Relaxed point defects in CuSbSe2 (Pnma)

Each is one defect in a periodic cell, named by the atoms that it adds and removes. Nearby atoms may have rearranged, and its site needn't be the most stable one. Unless it was free, the lattice is the bulk crystal's, which may come from another functional.

One Se vacancy (Cu16Sb16Se31), relaxed in r2SCAN+rVV10:
63
Lattice="6.3468 -7.9378 0 12.6936 0 0 12.6936 -15.8755 14.9236" pbc="T T T"
Sb 14.096 -6.948 0.867
Sb 7.778 -3.037 0.922
Sb 14.124 -2.922 0.922
Sb 8.647 -6.948 1.27
Se 16.642 -6.948 1.449
Se 10.301 -3.19 1.546
Se 3.954 -2.769 1.546
Cu 10.82 -8.235 2.288
Cu 10.82 -5.662 2.288
Cu 17.437 -9.008 2.439
Cu 4.743 -4.888 2.439
Se 7.144 -8.885 2.624
Se 13.283 -8.866 2.571
Se 7.144 -5.012 2.624
Se 13.283 -5.031 2.571
Se 22.967 -12.885 4.737
Se 10.295 -8.863 4.727
Se 16.621 -8.949 4.737
Se 10.295 -5.033 4.727
Cu 20.569 -12.943 4.773
Cu 14.222 -8.891 4.773
Cu 14.259 -12.861 4.893
Cu 7.912 -8.974 4.893
Se 19.843 -10.962 5.977
Se 13.496 -10.873 5.977
Se 7.123 -6.948 5.954
Se 13.482 -6.948 6.011
Sb 10.954 -10.887 6.472
Sb 17.301 -10.948 6.472
Sb 10.921 -6.948 6.513
Sb 17.281 -6.948 6.476
Sb 14.424 -12.904 8.334
Sb 20.781 -12.912 8.335
Sb 8.077 -8.931 8.334
Sb 14.434 -8.922 8.335
Se 18.254 -16.881 8.899
Se 24.58 -16.874 8.887
Se 11.886 -12.899 8.887
Se 18.254 -12.891 8.899
Cu 17.487 -14.886 9.986
Cu 23.839 -14.886 10.02
Cu 11.156 -10.917 10.028
Cu 17.502 -10.917 10.028
Se 15.099 -14.886 10.078
Se 21.452 -14.886 10.092
Se 8.767 -10.905 10.07
Se 15.114 -10.93 10.07
Se 18.296 -14.886 12.247
Se 18.319 -18.864 12.29
Cu 20.7 -18.866 12.336
Se 24.666 -18.846 12.29
Cu 27.046 -18.844 12.336
Se 11.95 -14.886 12.304
Cu 14.334 -14.886 12.356
Cu 20.678 -14.886 12.376
Se 21.446 -20.854 13.48
Se 27.804 -20.816 13.472
Se 15.1 -16.856 13.48
Se 21.457 -16.894 13.472
Sb 23.972 -20.84 14
Sb 17.625 -16.87 14
Sb 17.632 -20.851 14.057
Sb 23.979 -16.86 14.057
